Relaxed structures: I4/mmm Sr2ZnN2(001) on Pm-3m BaSnO3(100)

5 cells of Sr2ZnN2(001) on 4 of BaSnO3(100), with [120] along [010]; the film is strained by −4.0% and −4.0% in the plane and +2.1% along its normal. The learned potential PET-MAD placed the film on the substrate, for up to three pairs of terminations. DFT then relaxed up to 6 Å on each side of the interface, with the rest of the substrate held and the rest of the film rigid, and the same atoms of each slab alone.

The interface (20 Ba, 40 N, 60 O, 20 Sn, 40 Sr and 20 Zn atoms), relaxed in r2SCAN+rVV10:
200
Lattice="8.2465 0 0 0 8.2465 0 0 0 60.48" pbc="T T F"
O 2.059 2.06 7.679
O 6.182 2.06 7.679
O 2.059 6.183 7.679
O 6.182 6.183 7.679
Ba 0.001 4.122 7.803
Ba 4.125 4.122 7.803
Ba 0.001 8.245 7.803
Ba 4.125 8.245 7.803
O 0 2.06 9.739
Sn 2.061 2.059 9.718
O 4.123 2.06 9.739
Sn 6.184 2.059 9.718
O 2.062 4.122 9.739
O 6.185 4.122 9.739
O 0 6.183 9.739
Sn 2.061 6.183 9.718
O 4.123 6.183 9.739
Sn 6.184 6.183 9.718
O 2.062 8.245 9.739
O 6.185 8.245 9.739
O 2.061 2.062 11.788
O 6.184 2.062 11.788
Ba 4.121 4.12 11.817
Ba 8.244 4.12 11.817
O 2.061 6.185 11.788
O 6.184 6.185 11.788
Ba 4.121 8.244 11.817
Ba 8.244 8.244 11.817
O 2.062 0 13.852
O 6.185 0 13.852
O 0 2.062 13.852
Sn 2.062 2.062 13.852
O 4.123 2.062 13.852
Sn 6.185 2.062 13.852
O 2.062 4.123 13.852
O 6.185 4.123 13.852
O 0 6.185 13.852
Sn 2.062 6.185 13.852
O 4.123 6.185 13.852
Sn 6.185 6.185 13.852
Ba 0 0 15.913
Ba 4.123 0 15.913
O 2.062 2.062 15.913
O 6.185 2.062 15.913
Ba 0 4.123 15.913
Ba 4.123 4.123 15.913
O 2.062 6.185 15.913
O 6.185 6.185 15.913
O 2.062 0 17.975
O 6.185 0 17.975
O 0 2.062 17.975
Sn 2.062 2.062 17.975
O 4.123 2.062 17.975
Sn 6.185 2.062 17.975
O 2.062 4.123 17.975
O 6.185 4.123 17.975
O 0 6.185 17.975
Sn 2.062 6.185 17.975
O 4.123 6.185 17.975
Sn 6.185 6.185 17.975
Ba 0 0 20.037
Ba 4.123 0 20.037
O 2.062 2.062 20.037
O 6.185 2.062 20.037
Ba 0 4.123 20.037
Ba 4.123 4.123 20.037
O 2.062 6.185 20.037
O 6.185 6.185 20.037
O 2.106 -0.001 22.111
O 0.002 2.017 22.103
Sn 2.062 2.06 22.076
O 4.122 2.104 22.104
Sn 6.185 2.06 22.095
O 2.017 4.121 22.109
O 6.228 4.124 22.105
O 4.124 6.139 22.11
O -0.001 6.228 22.11
Sn 2.061 6.183 22.128
Sn 6.185 6.184 22.076
O 6.141 8.244 22.102
O 2.061 2.06 24.123
O 6.188 2.058 24.149
O 6.184 6.188 24.123
Ba 0.039 4.165 24.197
Ba 4.08 4.161 24.195
O 2.061 6.18 24.223
Ba 0.044 8.205 24.198
Ba 4.083 8.2 24.196
Sn 2.065 2.056 26.119
Sn 6.183 6.186 26.119
Sn 6.187 2.061 26.153
O 1.877 0.004 26.345
O 4.088 1.767 26.322
O 0.042 2.35 26.326
O 5.894 4.161 26.318
O 8.236 5.992 26.346
O 4.132 6.371 26.348
O 6.477 8.208 26.33
O 2.256 4.107 26.35
Sn 2.06 6.177 26.505
Sr 3.183 0.371 28.59
Sr 0.941 3.709 28.596
Sr 4.515 5.035 28.582
Sr 7.853 7.278 28.603
N 2.06 6.167 28.712
Sr 6.184 2.031 29.308
N 0.45 1.273 29.422
N 3.669 2.802 29.418
N 6.947 4.547 29.419
N 5.419 7.767 29.42
Zn 2.066 6.163 30.602
Zn 0.498 1.226 31.196
Zn 3.624 2.843 31.194
Zn 6.992 4.592 31.195
Zn 5.375 7.717 31.195
N 2.061 6.156 32.445
N 0.434 1.221 33.022
N 3.689 2.844 33.02
N 6.996 4.528 33.02
N 5.373 7.782 33.021
Sr 2.895 0.354 33.09
Sr 1.228 3.712 33.09
Sr 4.506 5.322 33.089
Sr 7.863 6.989 33.09
Sr 6.185 2.032 33.195
Sr 0.412 1.208 35.543
Sr 3.711 2.857 35.543
Sr 7.01 4.506 35.543
Sr 2.062 6.156 35.543
Sr 5.36 7.805 35.543
N 2.885 0.382 35.783
N 6.184 2.031 35.783
N 1.236 3.68 35.783
N 4.535 5.33 35.783
N 7.833 6.979 35.783
Zn 2.886 0.383 37.61
Zn 6.185 2.033 37.61
Zn 1.237 3.682 37.61
Zn 4.535 5.331 37.61
Zn 7.834 6.98 37.61
N 2.888 0.382 39.436
N 6.186 2.032 39.436
N 1.238 3.681 39.436
N 4.537 5.33 39.436
N 7.835 6.98 39.436
Sr 0.413 1.208 39.674
Sr 3.712 2.858 39.674
Sr 7.011 4.507 39.674
Sr 2.063 6.156 39.674
Sr 5.361 7.806 39.674
Sr 2.886 0.383 42.071
Sr 6.185 2.033 42.071
Sr 1.237 3.682 42.071
Sr 4.536 5.331 42.071
Sr 7.834 6.98 42.071
N 0.411 1.206 42.311
N 3.71 2.856 42.311
N 7.008 4.505 42.311
N 2.061 6.154 42.311
N 5.359 7.803 42.311
Zn 0.412 1.208 44.138
Zn 3.711 2.857 44.138
Zn 7.01 4.506 44.138
Zn 2.062 6.156 44.138
Zn 5.36 7.805 44.138
N 0.414 1.207 45.964
N 3.712 2.856 45.964
N 7.011 4.506 45.964
N 2.063 6.155 45.964
N 5.362 7.804 45.964
Sr 2.888 0.384 46.202
Sr 6.186 2.033 46.202
Sr 1.238 3.682 46.202
Sr 4.537 5.332 46.202
Sr 7.835 6.981 46.202
Sr 0.408 1.207 48.595
Sr 3.706 2.856 48.595
Sr 7.005 4.506 48.595
Sr 2.057 6.155 48.595
Sr 5.356 7.804 48.595
N 2.881 0.381 48.811
N 6.18 2.03 48.811
N 1.232 3.679 48.811
N 4.531 5.329 48.811
N 7.829 6.978 48.811
Zn 2.886 0.382 50.634
Zn 6.184 2.031 50.634
Zn 1.236 3.681 50.634
Zn 4.535 5.33 50.634
Zn 7.834 6.979 50.634
N 2.889 0.38 52.452
N 6.188 2.029 52.452
N 1.24 3.678 52.452
N 4.539 5.328 52.452
N 7.837 6.977 52.452
Sr 0.417 1.207 52.817
Sr 3.716 2.856 52.817
Sr 7.014 4.505 52.817
Sr 2.067 6.155 52.817
Sr 5.365 7.804 52.817

The strained slab of I4/mmm Sr2ZnN2(001) alone (40 N, 40 Sr and 20 Zn atoms), relaxed in r2SCAN+rVV10:
100
Lattice="8.2465 0 0 0 8.2465 0 0 0 38.4" pbc="T T F"
Sr 2.892 0.375 7.305
Sr 6.19 2.024 7.306
Sr 1.242 3.674 7.306
Sr 4.541 5.323 7.306
Sr 7.84 6.972 7.306
N 0.418 1.199 7.606
N 3.716 2.849 7.606
N 7.015 4.498 7.606
N 2.067 6.147 7.606
N 5.365 7.797 7.606
Zn 0.417 1.2 9.428
Zn 3.716 2.85 9.428
Zn 7.014 4.499 9.428
Zn 2.066 6.148 9.428
Zn 5.365 7.798 9.428
N 0.416 1.201 11.251
N 3.715 2.85 11.251
N 7.014 4.5 11.251
N 2.066 6.149 11.251
N 5.364 7.798 11.251
Sr 2.89 0.376 11.492
Sr 6.189 2.026 11.492
Sr 1.241 3.675 11.492
Sr 4.54 5.324 11.492
Sr 7.838 6.973 11.492
Sr 0.417 1.202 13.867
Sr 3.715 2.851 13.867
Sr 7.014 4.5 13.867
Sr 2.066 6.149 13.867
Sr 5.365 7.799 13.867
N 2.889 0.375 14.108
N 6.188 2.025 14.108
N 1.24 3.674 14.108
N 4.539 5.323 14.108
N 7.837 6.973 14.108
Zn 2.89 0.377 15.934
Zn 6.189 2.026 15.934
Zn 1.241 3.676 15.934
Zn 4.54 5.325 15.934
Zn 7.838 6.974 15.934
N 2.892 0.376 17.76
N 6.19 2.026 17.76
N 1.242 3.675 17.76
N 4.541 5.324 17.76
N 7.84 6.973 17.76
Sr 0.418 1.202 17.998
Sr 3.716 2.852 17.998
Sr 7.015 4.501 17.998
Sr 2.067 6.15 17.998
Sr 5.366 7.8 17.998
Sr 2.891 0.377 20.395
Sr 6.189 2.026 20.395
Sr 1.241 3.676 20.395
Sr 4.54 5.325 20.395
Sr 7.839 6.974 20.395
N 0.415 1.2 20.636
N 3.714 2.849 20.636
N 7.013 4.499 20.636
N 2.065 6.148 20.636
N 5.363 7.797 20.636
Zn 0.416 1.202 22.462
Zn 3.715 2.851 22.462
Zn 7.014 4.5 22.462
Zn 2.066 6.15 22.462
Zn 5.364 7.799 22.462
N 0.418 1.201 24.288
N 3.716 2.85 24.288
N 7.015 4.5 24.288
N 2.067 6.149 24.288
N 5.366 7.798 24.288
Sr 2.892 0.378 24.526
Sr 6.19 2.027 24.526
Sr 1.242 3.676 24.526
Sr 4.541 5.325 24.526
Sr 7.84 6.975 24.526
Sr 0.412 1.201 26.919
Sr 3.711 2.85 26.919
Sr 7.009 4.5 26.919
Sr 2.061 6.149 26.919
Sr 5.36 7.798 26.919
N 2.886 0.375 27.135
N 6.184 2.024 27.135
N 1.236 3.673 27.135
N 4.535 5.323 27.135
N 7.833 6.972 27.135
Zn 2.89 0.376 28.958
Zn 6.189 2.025 28.958
Zn 1.24 3.675 28.958
Zn 4.539 5.324 28.958
Zn 7.838 6.973 28.958
N 2.893 0.373 30.776
N 6.192 2.023 30.776
N 1.244 3.672 30.776
N 4.543 5.321 30.776
N 7.841 6.971 30.776
Sr 0.421 1.2 31.142
Sr 3.72 2.85 31.142
Sr 7.019 4.499 31.142
Sr 2.071 6.148 31.142
Sr 5.369 7.798 31.142

The interface (20 Ba, 40 N, 60 O, 20 Sn, 40 Sr and 20 Zn atoms), relaxed in r2SCAN+rVV10:
200
Lattice="8.2465 0 0 0 8.2465 0 0 0 60.48" pbc="T T F"
Sn 2.06 2.06 7.744
O 4.122 2.059 7.726
Sn 6.183 2.06 7.744
O 8.245 2.059 7.726
O 2.064 4.122 7.726
O 6.187 4.122 7.726
Sn 2.06 6.184 7.744
O 4.122 6.182 7.726
Sn 6.183 6.184 7.744
O 8.245 6.182 7.726
O 2.064 8.245 7.726
O 6.187 8.245 7.726
Ba 4.122 4.12 9.717
Ba 8.245 4.12 9.717
Ba 4.122 8.243 9.717
Ba 8.245 8.243 9.717
O 2.062 2.061 9.771
O 6.185 2.061 9.771
O 2.062 6.184 9.771
O 6.185 6.184 9.771
O 0.001 2.061 11.827
Sn 2.062 2.06 11.832
O 4.124 2.061 11.827
Sn 6.186 2.06 11.832
O 2.064 4.122 11.827
O 6.187 4.122 11.827
O 0.001 6.184 11.827
Sn 2.062 6.183 11.832
O 4.124 6.184 11.827
Sn 6.186 6.183 11.832
O 2.064 8.245 11.827
O 6.187 8.245 11.827
Ba 0 0 13.887
Ba 4.123 0 13.887
O 2.062 2.062 13.887
O 6.185 2.062 13.887
Ba 0 4.123 13.887
Ba 4.123 4.123 13.887
O 2.062 6.185 13.887
O 6.185 6.185 13.887
O 2.062 0 15.949
O 6.185 0 15.949
O 0 2.062 15.949
Sn 2.062 2.062 15.949
O 4.123 2.062 15.949
Sn 6.185 2.062 15.949
O 2.062 4.123 15.949
O 6.185 4.123 15.949
O 0 6.185 15.949
Sn 2.062 6.185 15.949
O 4.123 6.185 15.949
Sn 6.185 6.185 15.949
Ba 0 0 18.01
Ba 4.123 0 18.01
O 2.062 2.062 18.01
O 6.185 2.062 18.01
Ba 0 4.123 18.01
Ba 4.123 4.123 18.01
O 2.062 6.185 18.01
O 6.185 6.185 18.01
O 2.062 0 20.072
O 6.185 0 20.072
O 0 2.062 20.072
Sn 2.062 2.062 20.072
O 4.123 2.062 20.072
Sn 6.185 2.062 20.072
O 2.062 4.123 20.072
O 6.185 4.123 20.072
O 0 6.185 20.072
Sn 2.062 6.185 20.072
O 4.123 6.185 20.072
Sn 6.185 6.185 20.072
Ba 0.002 0.001 22.091
Ba 4.125 0.001 22.104
O 6.18 2.034 22.139
O 2.092 2.056 22.139
Ba 0.001 4.123 22.098
Ba 4.124 4.123 22.091
O 2.069 6.215 22.138
O 6.158 6.192 22.138
O 0.024 2.038 24.141
O 2.09 4.146 24.142
O 6.162 4.104 24.141
O 8.228 6.211 24.142
O 2.083 0.022 24.238
O 4.147 2.044 24.238
Sn 6.209 2.049 24.207
Sn 2.079 2.084 24.207
Sn 2.043 6.201 24.205
O 4.106 6.206 24.238
Sn 6.173 6.165 24.205
O 6.169 8.227 24.238
Ba 4.121 0 26.146
Ba 0.009 4.126 26.106
Ba 4.132 4.126 26.071
Ba 8.242 8.243 26.071
O 6.326 2.039 26.256
O 2.093 2.201 26.257
O 6.164 6.052 26.255
O 1.931 6.215 26.256
Sr 7.159 1.768 28.739
Sr 2.393 3.022 28.742
Sr 5.9 5.248 28.738
Sr 1.139 6.507 28.741
N 0.025 4.136 29.007
N 4.846 2.519 29.25
N 3.455 5.763 29.245
N 6.656 7.564 29.242
N 1.653 0.708 29.252
Sr 4.155 0.016 29.616
Zn 0.03 4.139 30.856
Zn 6.784 7.488 31.049
Zn 1.532 0.79 31.057
Zn 4.93 2.643 31.055
Zn 3.381 5.638 31.052
N 0.036 4.141 32.69
N 1.673 0.828 32.878
N 4.97 2.505 32.876
N 3.349 5.778 32.873
N 6.646 7.454 32.871
Sr 7.439 1.688 33.063
Sr 2.489 3.298 33.064
Sr 5.829 4.984 33.063
Sr 0.879 6.594 33.063
Sr 4.16 0.018 33.165
Sr 1.686 0.843 35.461
Sr 4.984 2.492 35.461
Sr 0.036 4.141 35.461
Sr 3.335 5.791 35.461
Sr 6.634 7.44 35.461
N 4.158 0.017 35.701
N 7.457 1.666 35.701
N 2.509 3.315 35.701
N 5.808 4.965 35.701
N 0.86 6.614 35.701
Zn 4.159 0.018 37.527
Zn 7.458 1.667 37.527
Zn 2.51 3.317 37.527
Zn 5.809 4.966 37.527
Zn 0.861 6.615 37.527
N 4.161 0.018 39.354
N 7.459 1.667 39.354
N 2.511 3.316 39.354
N 5.81 4.965 39.354
N 0.862 6.615 39.354
Sr 1.687 0.844 39.592
Sr 4.985 2.493 39.592
Sr 0.037 4.142 39.592
Sr 3.336 5.791 39.592
Sr 6.635 7.441 39.592
Sr 4.16 0.018 41.989
Sr 7.458 1.667 41.989
Sr 2.51 3.317 41.989
Sr 5.809 4.966 41.989
Sr 0.861 6.615 41.989
N 1.684 0.841 42.229
N 4.983 2.491 42.229
N 0.035 4.14 42.229
N 3.334 5.789 42.229
N 6.632 7.439 42.229
Zn 1.685 0.843 44.055
Zn 4.984 2.492 44.055
Zn 0.036 4.141 44.055
Zn 3.335 5.791 44.055
Zn 6.633 7.44 44.055
N 1.687 0.842 45.882
N 4.985 2.491 45.882
N 0.037 4.141 45.882
N 3.336 5.79 45.882
N 6.635 7.439 45.882
Sr 4.161 0.019 46.119
Sr 7.459 1.668 46.119
Sr 2.511 3.317 46.119
Sr 5.81 4.967 46.119
Sr 0.862 6.616 46.119
Sr 1.681 0.842 48.512
Sr 4.979 2.491 48.512
Sr 0.032 4.141 48.512
Sr 3.33 5.79 48.512
Sr 6.629 7.439 48.512
N 4.154 0.016 48.728
N 7.453 1.665 48.728
N 2.505 3.314 48.728
N 5.804 4.964 48.728
N 0.856 6.613 48.728
Zn 4.159 0.017 50.552
Zn 7.457 1.667 50.552
Zn 2.509 3.316 50.552
Zn 5.808 4.965 50.552
Zn 0.86 6.614 50.552
N 4.162 0.015 52.37
N 7.461 1.664 52.37
N 2.513 3.313 52.37
N 5.812 4.963 52.37
N 0.864 6.612 52.37
Sr 1.69 0.842 52.735
Sr 4.989 2.491 52.735
Sr 0.041 4.14 52.735
Sr 3.34 5.79 52.735
Sr 6.638 7.439 52.735
